Relaxed structures from a DFT study of a Si dangling bond (backed by three Si, a centre of the Pb family) near the interface of SiO2 on Si(001)

They can include metastable forms and reference structures, such as a clean host or a free molecule. Learned potentials proposed many of the starting structures, and made any amorphous part.

A reaction's end (H7O86Si166, charge +1), relaxed in r2SCAN:
259
Lattice="12.1738 0 0 0 12.1738 0 -0.3008 0.1299 29.8115" pbc="T T T"
O 0.977 8.324 0.003
O 5.983 6.069 0.1
Si 9.372 11.247 0.109
O 3.814 1.389 0.209
Si 2.471 8.945 0.411
Si 2.265 0.923 0.543
O 10.429 10.082 0.47
Si 4.495 5.551 0.635
Si 11.739 7.672 0.627
Si 7.126 10.566 0.622
Si 5.295 1.922 0.689
Si 11.917 3.908 0.724
Si 7.472 6.613 0.665
Si 9.57 3.281 0.885
O 9.898 0.295 1.018
Si 2.332 10.982 1.679
Si 3.53 7.338 1.825
Si 6.123 0.081 1.914
Si 1.126 2.439 1.947
Si 7.215 8.588 1.923
Si 10.918 9.429 1.915
Si 8.426 4.964 2.029
Si 12.115 5.865 1.978
Si 4.833 3.736 2.065
Si 9.674 1.394 2.212
Si 4.185 11.563 3.138
Si 5.339 8.012 3.233
Si 0.523 10.42 3.156
Si 2.93 3.146 3.309
Si 1.776 6.642 3.254
Si 9.049 9.097 3.321
Si 7.813 0.693 3.423
Si 11.592 1.79 3.444
Si 6.655 4.286 3.403
Si 10.258 5.558 3.378
Si 1.136 8.554 4.532
Si 3.558 1.225 4.551
Si 6.005 6.183 4.633
Si 4.765 9.809 4.619
Si 10.887 3.686 4.686
Si 2.377 4.922 4.716
Si 9.664 7.349 4.749
Si 8.453 10.967 4.657
Si -0.037 12.115 4.712
Si 7.217 2.486 4.78
Si 1.792 0.616 6.005
Si 5.342 1.841 6.01
Si 0.532 4.313 6.036
Si 4.214 5.536 6.029
Si 7.813 6.743 6.048
Si 11.533 7.979 6.007
Si 2.941 9.163 5.959
Si 6.607 10.376 5.999
Si 10.272 11.566 6.033
Si 9.076 3.08 6.069
Si 9.683 1.238 7.385
Si 1.156 2.463 7.353
Si 4.789 3.684 7.37
Si 8.441 4.912 7.401
Si -0.062 6.145 7.377
Si 3.577 7.363 7.365
Si 7.217 8.569 7.396
Si 10.893 9.768 7.402
Si 2.371 10.974 7.366
Si 5.998 12.203 7.366
Si 7.836 0.649 8.718
Si 11.51 1.867 8.728
Si 2.967 3.089 8.725
Si 6.611 4.285 8.744
Si 10.283 5.533 8.734
Si 1.762 6.739 8.733
Si 0.545 10.405 8.741
Si 4.184 11.582 8.733
Si 5.399 7.95 8.751
Si 9.056 9.161 8.753
Si -0.055 0.066 10.101
Si 3.572 1.256 10.074
Si 7.247 2.471 10.095
Si 10.918 3.704 10.089
Si 2.381 4.911 10.093
Si 5.997 6.108 10.116
Si 9.659 7.325 10.112
Si 1.136 8.562 10.078
Si 4.793 9.774 10.101
Si 8.449 11.011 10.085
Si 5.403 1.861 11.423
Si 9.078 3.116 11.443
Si 11.493 7.945 11.444
Si 2.959 9.147 11.431
Si 6.621 10.404 11.441
Si 10.279 11.634 11.435
Si 1.764 0.67 11.472
Si 0.582 4.292 11.463
Si 4.173 5.516 11.499
Si 7.83 6.715 11.475
Si 5.987 0.056 12.797
Si 9.718 1.315 12.795
Si 4.811 3.656 12.818
Si -0.006 6.126 12.796
Si 3.54 7.36 12.847
Si 7.202 8.568 12.779
Si 10.847 9.784 12.759
Si 2.34 10.966 12.759
Si 1.209 2.496 12.879
Si 8.497 4.908 12.868
Si 7.85 0.707 14.103
Si 9.002 9.22 14.111
Si 0.51 10.333 14.089
Si 4.151 11.55 14.121
Si 11.523 1.915 14.206
Si 6.592 4.33 14.194
Si 10.383 5.553 14.171
Si 5.387 7.989 14.151
Si 3.068 3.049 14.281
Si 1.752 6.715 14.255
Si 9.742 7.436 15.431
Si -0.101 12.159 15.417
Si 7.421 2.547 15.498
Si 6 6.202 15.503
Si 4.771 9.775 15.545
Si 8.386 11.081 15.452
Si 3.558 1.105 15.594
Si 11.009 3.761 15.605
Si 2.539 4.919 15.614
Si 1.058 8.56 15.57
Si 7.975 6.623 16.651
Si 10.294 11.456 16.746
Si 1.763 0.106 16.813
H 6.388 2.04 16.756
Si 2.836 9.359 16.833
Si 6.458 10.869 16.788
Si 9.019 3.631 16.873
Si 0.729 4.354 16.95
Si 11.262 8.478 16.904
Si 4.337 5.585 17.031
Si 5.335 0.835 17.126
O 8.339 5.094 17.116
O 10.748 9.976 17.275
O 2.35 10.84 17.332
O 0.425 5.804 17.619
H 4.83 4.349 17.713
H 10.046 0.172 17.909
O 7.871 7.617 17.936
O 1.264 0.78 18.205
O 1.04 3.364 18.21
O 3.082 8.429 18.172
O 6.922 10.137 18.186
O 9.267 3.113 18.4
O 11.337 7.847 18.407
Si 4.152 7.306 18.679
Si 7.05 8.657 18.849
Si 11.721 6.354 18.863
O 10.391 5.458 18.996
O 5.549 8.076 18.977
Si 1.555 2.101 19.074
Si 4.517 1.289 19.321
O 3.161 2.2 19.308
Si 9.672 4.147 19.606
O 4.207 11.972 19.889
O 3.711 6.723 20.148
O 5.602 2.072 20.218
O 0.427 6.344 20.193
O 7.847 8.793 20.238
O 8.374 4.624 20.406
O 0.755 1.969 20.467
O 10.738 3.404 20.52
H 2.025 10.983 20.735
O 6.053 5.71 20.79
O 10.577 0.858 21.149
O 7.99 1.458 21.087
H 2.404 7.976 21.147
O 8.703 11.134 21.134
Si 11.513 2.186 21.215
Si 3.371 11.347 21.165
Si 4.696 6.343 21.408
Si 6.545 2.008 21.54
Si 7.258 4.916 21.518
Si 8.107 9.693 21.562
Si 9.098 0.426 21.666
Si 0.524 6.948 21.689
O 4.14 10.05 21.736
O 1.705 8.041 21.806
O 6.714 3.509 22.113
O 11.296 7.658 22.05
O 5.066 7.679 22.223
O 3.324 0.329 22.293
O 3.988 5.224 22.325
O 6.684 9.83 22.303
O 9.168 9.038 22.564
Si 5.216 9.24 22.619
O 5.857 1.058 22.666
O 11.765 2.641 22.742
O 0.75 5.675 22.659
O 7.778 5.835 22.744
O 3.901 2.675 23.182
O 9.955 4.558 23.202
Si 10.381 8.233 23.24
O 9.018 0.522 23.278
Si 4.338 1.128 23.261
Si 3.863 4.222 23.594
Si 10.984 3.506 23.872
Si 8.943 5.642 23.857
O 9.736 7.023 24.11
Si 1.06 5.301 24.194
O 11.292 9.137 24.233
O 4.986 9.42 24.216
O 2.436 4.485 24.289
O 11.3 0.238 24.463
Si 9.844 0.924 24.601
O 4.267 0.459 24.736
O 5.032 4.506 24.683
O 10.078 2.514 24.763
O -0.111 4.323 24.755
O 1.141 6.661 25.044
O 1.707 11.996 24.981
O 4.803 7.043 25.142
O 8.357 5.106 25.252
Si 5.439 8.491 25.472
O 7.066 8.474 25.612
Si 0.223 12.159 25.612
Si 11.181 9.377 25.843
Si 3.09 12.275 25.795
O 9.058 0.427 25.896
Si 4.935 5.609 25.868
O 9.587 9.424 26.095
O -0.244 10.751 26.303
Si 1.119 7.375 26.492
O 2.265 8.518 26.512
O 0.308 1.321 26.568
O 11.865 8.136 26.648
Si 8.074 9.256 26.623
Si 7.74 5.065 26.739
O 2.905 1.394 26.76
O 3.658 5.243 26.765
O 6.267 5.726 26.765
O 7.449 10.739 26.819
O 3.316 10.999 26.753
O 4.825 8.962 26.897
O 7.465 3.54 27.176
Si 8.27 12.084 27.185
Si 3.33 9.47 27.268
Si 1.545 1.929 27.469
O 1.735 3.55 27.625
O 1.377 6.209 27.607
O 8.732 5.87 27.744
O 7.262 1.024 27.757
Si 2.466 5.004 27.82
O 8.178 8.468 28.028
Si 7.284 2.507 28.397
O 9.325 11.726 28.357
Si 8.746 7.142 28.784
O 1.254 1.211 28.895
O 3.032 9.372 28.857
H -0.156 4.281 29.128
O 5.89 2.613 29.233
H 6.038 10.48 29.191
O 8.56 2.785 29.345
O 3.161 5.151 29.279
O 10.276 7.408 29.318

A reaction's end (H7O86Si166, charge +1), relaxed in r2SCAN:
259
Lattice="12.1738 0 0 0 12.1738 0 -0.3008 0.1299 29.8115" pbc="T T T"
O 0.977 8.325 0.001
O 5.98 6.067 0.102
Si 9.37 11.249 0.104
O 3.817 1.386 0.213
Si 2.47 8.949 0.405
Si 2.266 0.923 0.537
O 10.425 10.084 0.47
Si 4.492 5.55 0.638
Si 11.739 7.674 0.628
Si 7.125 10.565 0.622
Si 5.296 1.918 0.696
Si 11.916 3.908 0.727
Si 7.469 6.614 0.666
Si 9.569 3.281 0.886
O 9.892 0.298 1.013
Si 2.33 10.982 1.679
Si 3.528 7.339 1.823
Si 6.122 0.076 1.92
Si 1.123 2.434 1.946
Si 7.212 8.588 1.925
Si 10.915 9.43 1.915
Si 8.423 4.963 2.029
Si 12.112 5.865 1.98
Si 4.83 3.734 2.068
Si 9.671 1.392 2.213
Si 4.182 11.559 3.142
Si 5.335 8.009 3.236
Si 0.521 10.416 3.158
Si 2.927 3.14 3.312
Si 1.774 6.639 3.256
Si 9.048 9.092 3.324
Si 7.812 0.688 3.428
Si 11.589 1.782 3.446
Si 6.653 4.283 3.406
Si 10.256 5.553 3.381
Si 1.131 8.549 4.537
Si 3.553 1.219 4.557
Si 6.001 6.179 4.637
Si 4.76 9.803 4.624
Si 10.884 3.678 4.689
Si 2.372 4.917 4.72
Si 8.449 10.961 4.663
Si -0.041 12.108 4.718
Si 7.213 2.48 4.783
Si 9.659 7.343 4.753
Si 1.787 0.608 6.012
Si 5.34 1.833 6.014
Si 0.528 4.305 6.042
Si 4.21 5.529 6.034
Si 11.528 7.971 6.013
Si 2.936 9.156 5.966
Si 6.602 10.369 6.005
Si 10.267 11.556 6.041
Si 9.072 3.071 6.074
Si 7.809 6.736 6.054
Si 9.676 1.228 7.393
Si 1.149 2.453 7.362
Si 4.784 3.676 7.375
Si 8.436 4.902 7.408
Si -0.068 6.136 7.385
Si 3.573 7.354 7.372
Si 7.212 8.56 7.403
Si 10.884 9.756 7.412
Si 2.363 10.964 7.375
Si 5.993 12.195 7.373
Si 7.829 0.636 8.729
Si 11.502 1.856 8.738
Si 2.965 3.076 8.731
Si 10.276 5.522 8.744
Si 1.758 6.728 8.74
Si 4.178 11.571 8.74
Si 6.607 4.27 8.752
Si 5.394 7.941 8.76
Si 9.047 9.146 8.767
Si 0.534 10.396 8.751
Si -0.07 0.053 10.115
Si 3.565 1.242 10.084
Si 7.238 2.457 10.108
Si 10.906 3.693 10.1
Si 2.377 4.898 10.1
Si 5.993 6.094 10.123
Si 9.643 7.307 10.13
Si 1.124 8.55 10.084
Si 4.791 9.766 10.111
Si 8.442 10.998 10.1
Si 5.398 1.831 11.437
Si 2.947 9.148 11.431
Si 1.752 0.661 11.479
Si 9.072 3.094 11.458
Si 0.578 4.277 11.466
Si 4.176 5.494 11.506
Si 7.818 6.68 11.502
Si 11.481 7.931 11.454
Si 6.614 10.4 11.46
Si 10.264 11.628 11.457
Si 9.685 1.298 12.827
Si 4.801 3.628 12.826
Si -0.028 6.103 12.799
Si 3.518 7.347 12.829
Si 7.203 8.552 12.788
Si 10.836 9.769 12.77
Si 2.335 10.963 12.771
Si 5.999 12.22 12.837
Si 1.188 2.484 12.889
Si 8.468 4.866 12.905
Si 5.334 8.033 14.141
Si 8.999 9.203 14.134
Si 0.502 10.334 14.094
Si 4.139 11.553 14.14
Si 7.837 0.737 14.17
Si 11.501 1.906 14.216
Si 6.599 4.151 14.245
Si 10.375 5.507 14.188
Si 1.732 6.726 14.242
Si 3.065 2.989 14.279
Si 6.21 6.218 15.273
Si 9.803 7.422 15.43
Si -0.097 12.161 15.424
Si 8.383 11.065 15.462
Si 3.598 1.1 15.646
Si 10.931 3.714 15.649
Si 2.478 4.886 15.55
Si 1.074 8.568 15.573
Si 4.778 9.801 15.587
Si 7.168 2.372 15.775
H 5.448 5.963 16.684
Si 8.055 6.615 16.653
Si 10.294 11.451 16.743
Si 1.767 0.124 16.82
Si 6.455 10.933 16.802
Si 8.898 3.559 16.903
Si 0.684 4.333 16.943
Si 11.295 8.486 16.918
Si 2.833 9.38 16.853
Si 5.541 1.045 17.026
O 8.277 5.071 17.13
Si 4.033 5.492 17.244
O 10.756 9.973 17.282
O 2.323 10.848 17.345
O 0.438 5.797 17.616
H 10.046 0.168 17.907
H 4.577 4.272 17.899
O 7.835 7.634 17.896
O 1.239 0.789 18.208
O 1.092 3.376 18.2
O 3.043 8.469 18.221
O 6.865 10.153 18.201
O 9.231 3.118 18.442
O 11.371 7.852 18.418
Si 4.079 7.346 18.762
Si 7.017 8.668 18.829
Si 11.734 6.35 18.862
O 5.53 8.029 18.933
O 10.39 5.471 18.969
Si 1.589 2.102 19.067
Si 4.613 1.33 19.233
O 3.201 2.173 19.255
Si 9.672 4.17 19.609
O 4.339 12.001 19.819
O 5.625 2.133 20.209
O 0.437 6.325 20.196
O 3.687 6.781 20.24
O 7.807 8.795 20.224
O 8.394 4.684 20.422
O 0.787 2.008 20.464
O 10.76 3.437 20.51
H 2.135 11.015 20.602
O 6.038 5.713 20.808
O 10.597 0.882 21.125
O 8.008 1.463 21.066
O 8.736 11.137 21.095
Si 3.466 11.384 21.073
Si 11.532 2.212 21.199
H 2.402 7.99 21.213
Si 6.568 2.026 21.524
Si 7.264 4.936 21.529
Si 4.711 6.37 21.465
Si 8.121 9.706 21.535
Si 9.12 0.432 21.636
Si 0.522 6.93 21.696
O 4.197 10.078 21.692
O 1.66 8.066 21.821
O 6.753 3.518 22.12
O 11.279 7.602 22.06
O 3.37 0.354 22.214
O 5.117 7.713 22.244
O 6.722 9.872 22.316
O 3.996 5.262 22.383
O 9.185 9.031 22.52
O 5.882 1.074 22.649
Si 5.251 9.282 22.618
O 11.764 2.661 22.732
O 0.786 5.657 22.656
O 7.763 5.858 22.762
Si 4.356 1.137 23.224
O 3.92 2.687 23.172
O 9.949 4.581 23.205
Si 10.375 8.227 23.233
O 9.033 0.51 23.25
Si 3.868 4.222 23.624
Si 10.974 3.516 23.862
Si 8.932 5.657 23.869
O 9.712 7.043 24.127
Si 1.066 5.288 24.199
O 11.288 9.139 24.216
O 4.996 9.451 24.212
O 2.435 4.46 24.315
O 11.303 0.247 24.451
Si 9.842 0.923 24.581
O 4.26 0.453 24.692
O 10.064 2.516 24.74
O 5.034 4.503 24.716
O -0.12 4.325 24.753
O 1.146 6.652 25.043
O 1.706 12.002 24.955
O 4.815 7.055 25.126
O 8.351 5.107 25.261
Si 5.443 8.507 25.462
O 7.069 8.487 25.604
Si 0.227 12.164 25.596
Si 11.183 9.381 25.827
Si 3.092 12.276 25.764
O 9.057 0.424 25.878
Si 4.939 5.631 25.878
O 9.59 9.435 26.087
O -0.237 10.754 26.284
Si 1.116 7.373 26.488
O 2.265 8.514 26.508
O 0.318 1.323 26.558
O 11.864 8.139 26.633
Si 8.079 9.262 26.617
O 2.914 1.394 26.734
Si 7.736 5.075 26.748
O 3.312 10.999 26.725
O 3.656 5.286 26.774
O 6.27 5.753 26.775
O 7.451 10.744 26.818
O 4.824 8.968 26.888
O 7.447 3.552 27.184
Si 8.276 12.089 27.175
Si 3.327 9.475 27.257
Si 1.559 1.931 27.453
O 1.75 3.552 27.611
O 1.365 6.21 27.609
O 7.269 1.032 27.746
Si 2.464 5.013 27.821
O 8.736 5.87 27.751
O 8.182 8.469 28.02
Si 7.284 2.51 28.398
O 9.327 11.731 28.352
Si 8.746 7.146 28.785
O 3.026 9.385 28.847
O 1.27 1.214 28.881
H -0.155 4.277 29.13
O 5.894 2.605 29.241
H 6.032 10.478 29.193
O 8.563 2.788 29.341
O 3.155 5.151 29.283
O 10.276 7.412 29.319

A reaction's end (H7O86Si166, charge +1), relaxed in r2SCAN:
259
Lattice="12.1738 0 0 0 12.1738 0 -0.3008 0.1299 29.8115" pbc="T T T"
O 5.983 6.067 0.099
Si 9.367 11.245 0.106
O 3.819 1.386 0.208
Si 2.473 8.944 0.397
Si 2.269 0.921 0.534
O 10.425 10.083 0.473
Si 4.495 5.548 0.633
Si 11.738 7.673 0.625
Si 7.122 10.562 0.625
Si 5.298 1.919 0.692
Si 11.917 3.905 0.725
Si 7.471 6.614 0.669
Si 9.568 3.28 0.884
O 9.887 0.299 1.009
Si 2.333 10.978 1.673
Si 3.528 7.336 1.819
Si 6.122 0.076 1.919
Si 1.123 2.431 1.944
Si 7.212 8.586 1.929
Si 10.916 9.428 1.917
Si 8.423 4.961 2.03
Si 12.11 5.864 1.978
Si 4.83 3.733 2.066
Si 9.669 1.391 2.211
Si 4.182 11.558 3.141
Si 5.333 8.007 3.237
Si 0.524 10.415 3.157
Si 2.926 3.138 3.31
Si 1.773 6.638 3.254
Si 9.048 9.091 3.326
Si 7.812 0.687 3.429
Si 11.589 1.781 3.444
Si 6.652 4.282 3.406
Si 10.256 5.552 3.381
Si 1.132 8.547 4.537
Si 3.552 1.218 4.557
Si 6 6.177 4.638
Si 4.759 9.802 4.625
Si 10.883 3.676 4.689
Si 2.371 4.915 4.718
Si 8.449 10.96 4.665
Si -0.041 12.107 4.717
Si 7.212 2.479 4.785
Si 9.659 7.341 4.755
Si 1.786 0.608 6.013
Si 5.338 1.833 6.016
Si 0.526 4.304 6.043
Si 4.208 5.528 6.035
Si 11.528 7.97 6.014
Si 2.936 9.155 5.967
Si 6.602 10.368 6.007
Si 10.268 11.555 6.042
Si 9.071 3.071 6.076
Si 7.807 6.735 6.055
Si 9.675 1.226 7.395
Si 1.147 2.453 7.364
Si 4.781 3.675 7.377
Si 8.434 4.902 7.41
Si -0.069 6.135 7.387
Si 3.572 7.353 7.374
Si 7.211 8.559 7.406
Si 10.883 9.755 7.415
Si 2.362 10.964 7.376
Si 5.991 12.193 7.375
Si 7.827 0.635 8.731
Si 11.499 1.856 8.741
Si 2.96 3.077 8.735
Si 10.274 5.523 8.746
Si 1.757 6.727 8.743
Si 4.176 11.571 8.743
Si 6.604 4.271 8.754
Si 5.393 7.94 8.763
Si 9.047 9.145 8.771
Si 0.534 10.394 8.754
Si -0.073 0.052 10.117
Si 3.562 1.244 10.086
Si 7.237 2.457 10.109
Si 10.901 3.694 10.102
Si 2.374 4.899 10.106
Si 5.992 6.095 10.127
Si 9.641 7.305 10.136
Si 1.125 8.548 10.09
Si 4.789 9.765 10.115
Si 8.439 10.996 10.104
Si 5.395 1.836 11.437
Si 2.948 9.143 11.439
Si 1.749 0.658 11.48
Si 9.067 3.101 11.462
Si 0.571 4.279 11.47
Si 4.174 5.496 11.511
Si 7.816 6.678 11.509
Si 11.482 7.933 11.459
Si 6.61 10.397 11.465
Si 10.261 11.628 11.461
Si 9.684 1.303 12.826
Si 4.813 3.634 12.831
Si -0.039 6.102 12.809
Si 3.532 7.347 12.846
Si 7.196 8.55 12.794
Si 10.833 9.769 12.775
Si 2.333 10.962 12.774
Si 5.996 12.223 12.833
Si 1.18 2.482 12.888
Si 8.458 4.865 12.916
Si 8.993 9.2 14.132
Si 0.499 10.336 14.098
Si 4.141 11.552 14.138
Si 7.833 0.746 14.162
Si 11.497 1.912 14.223
Si 10.359 5.516 14.199
Si 1.732 6.726 14.245
Si 5.358 8.004 14.165
Si 3.066 2.987 14.264
Si 6.591 4.189 14.262
Si 6.039 6.159 15.441
Si 8.374 11.071 15.445
Si -0.104 12.164 15.43
Si 9.731 7.407 15.452
Si 3.594 1.101 15.638
Si 2.457 4.856 15.563
Si 1.046 8.561 15.576
Si 4.771 9.793 15.581
Si 10.927 3.724 15.655
Si 7.17 2.385 15.765
Si 7.965 6.596 16.678
Si 10.278 11.452 16.739
Si 1.766 0.131 16.818
Si 4.203 5.855 16.824
Si 2.815 9.386 16.842
Si 6.454 10.934 16.793
Si 8.903 3.559 16.915
Si 11.25 8.476 16.912
Si 5.544 1.047 17.01
Si 0.67 4.344 16.967
O 8.27 5.062 17.164
O 10.731 9.971 17.276
O 2.312 10.851 17.346
O 0.439 5.814 17.627
H 5.182 4.372 17.655
H 10.029 0.167 17.905
O 7.816 7.626 17.925
H 4.543 4.378 18.105
O 1.264 0.798 18.216
O 1.057 3.386 18.23
O 3.034 8.471 18.211
O 6.906 10.179 18.195
O 9.261 3.116 18.449
O 11.352 7.863 18.421
Si 4.126 7.378 18.699
Si 7.035 8.698 18.839
Si 11.743 6.372 18.877
O 10.416 5.474 19.011
O 5.524 8.125 18.984
Si 1.595 2.115 19.073
Si 4.615 1.345 19.214
O 3.216 2.221 19.228
Si 9.701 4.16 19.624
O 4.31 12.022 19.801
O 3.746 6.603 20.065
O 5.63 2.138 20.196
O 0.471 6.393 20.196
O 7.852 8.808 20.218
O 8.42 4.653 20.446
O 0.813 1.988 20.482
O 10.793 3.424 20.52
H 2.124 11.01 20.602
O 6.07 5.691 20.801
O 10.605 0.873 21.133
O 8.008 1.456 21.059
O 8.74 11.136 21.125
Si 3.462 11.398 21.06
Si 11.553 2.196 21.212
Si 4.692 6.332 21.38
Si 6.568 2.021 21.517
Si 7.282 4.922 21.541
Si 8.128 9.699 21.545
Si 9.123 0.437 21.645
H 1.914 8.733 21.556
Si 0.564 6.93 21.716
O 4.175 10.085 21.678
O 11.348 7.694 22.031
O 1.855 7.871 21.97
O 6.756 3.505 22.129
O 5.065 7.698 22.142
O 3.348 0.358 22.203
O 3.989 5.232 22.323
O 6.706 9.835 22.289
O 9.187 9.023 22.537
O 5.868 1.061 22.628
Si 5.229 9.245 22.572
O 11.782 2.632 22.749
O 0.741 5.635 22.657
O 7.785 5.845 22.771
Si 4.345 1.134 23.213
O 3.909 2.68 23.16
O 9.965 4.548 23.202
Si 10.408 8.238 23.222
O 9.028 0.534 23.257
Si 3.869 4.224 23.587
Si 10.992 3.493 23.875
Si 8.968 5.642 23.863
O 9.782 7.016 24.088
Si 1.063 5.281 24.198
O 11.3 9.152 24.223
O 4.979 9.407 24.168
O 2.444 4.476 24.29
O 11.294 0.226 24.458
Si 9.841 0.918 24.593
O 4.249 0.442 24.677
O 5.04 4.5 24.675
O 10.082 2.506 24.766
O -0.106 4.306 24.765
O 1.135 6.65 25.032
O 1.697 11.987 24.955
O 4.812 7.037 25.11
O 8.396 5.115 25.267
Si 5.436 8.492 25.434
O 7.063 8.486 25.582
Si 0.221 12.154 25.605
Si 11.18 9.376 25.837
Si 3.087 12.269 25.757
O 9.048 0.416 25.882
Si 4.947 5.611 25.854
O 9.584 9.421 26.081
O -0.243 10.748 26.303
Si 1.116 7.369 26.479
O 2.259 8.516 26.49
O 0.316 1.317 26.556
O 11.861 8.13 26.634
Si 8.07 9.252 26.608
O 2.912 1.391 26.721
Si 7.751 5.065 26.742
O 6.282 5.737 26.744
O 3.313 10.997 26.721
O 3.671 5.255 26.758
O 7.445 10.734 26.815
O 4.819 8.962 26.859
O 7.458 3.54 27.172
Si 3.326 9.469 27.244
Si 8.268 12.079 27.18
Si 1.56 1.926 27.45
O 1.753 3.546 27.607
O 1.383 6.205 27.594
O 7.265 1.024 27.752
Si 2.478 5.004 27.809
O 8.734 5.857 27.763
O 8.17 8.453 28.006
Si 7.285 2.506 28.395
O 9.322 11.719 28.352
Si 8.743 7.142 28.786
O 3.027 9.371 28.834
O 1.275 1.208 28.877
H -0.154 4.276 29.129
O 5.894 2.608 29.235
H 6.031 10.474 29.195
O 8.563 2.788 29.339
O 3.167 5.149 29.27
O 10.274 7.417 29.315
O 0.676 8.452 29.807
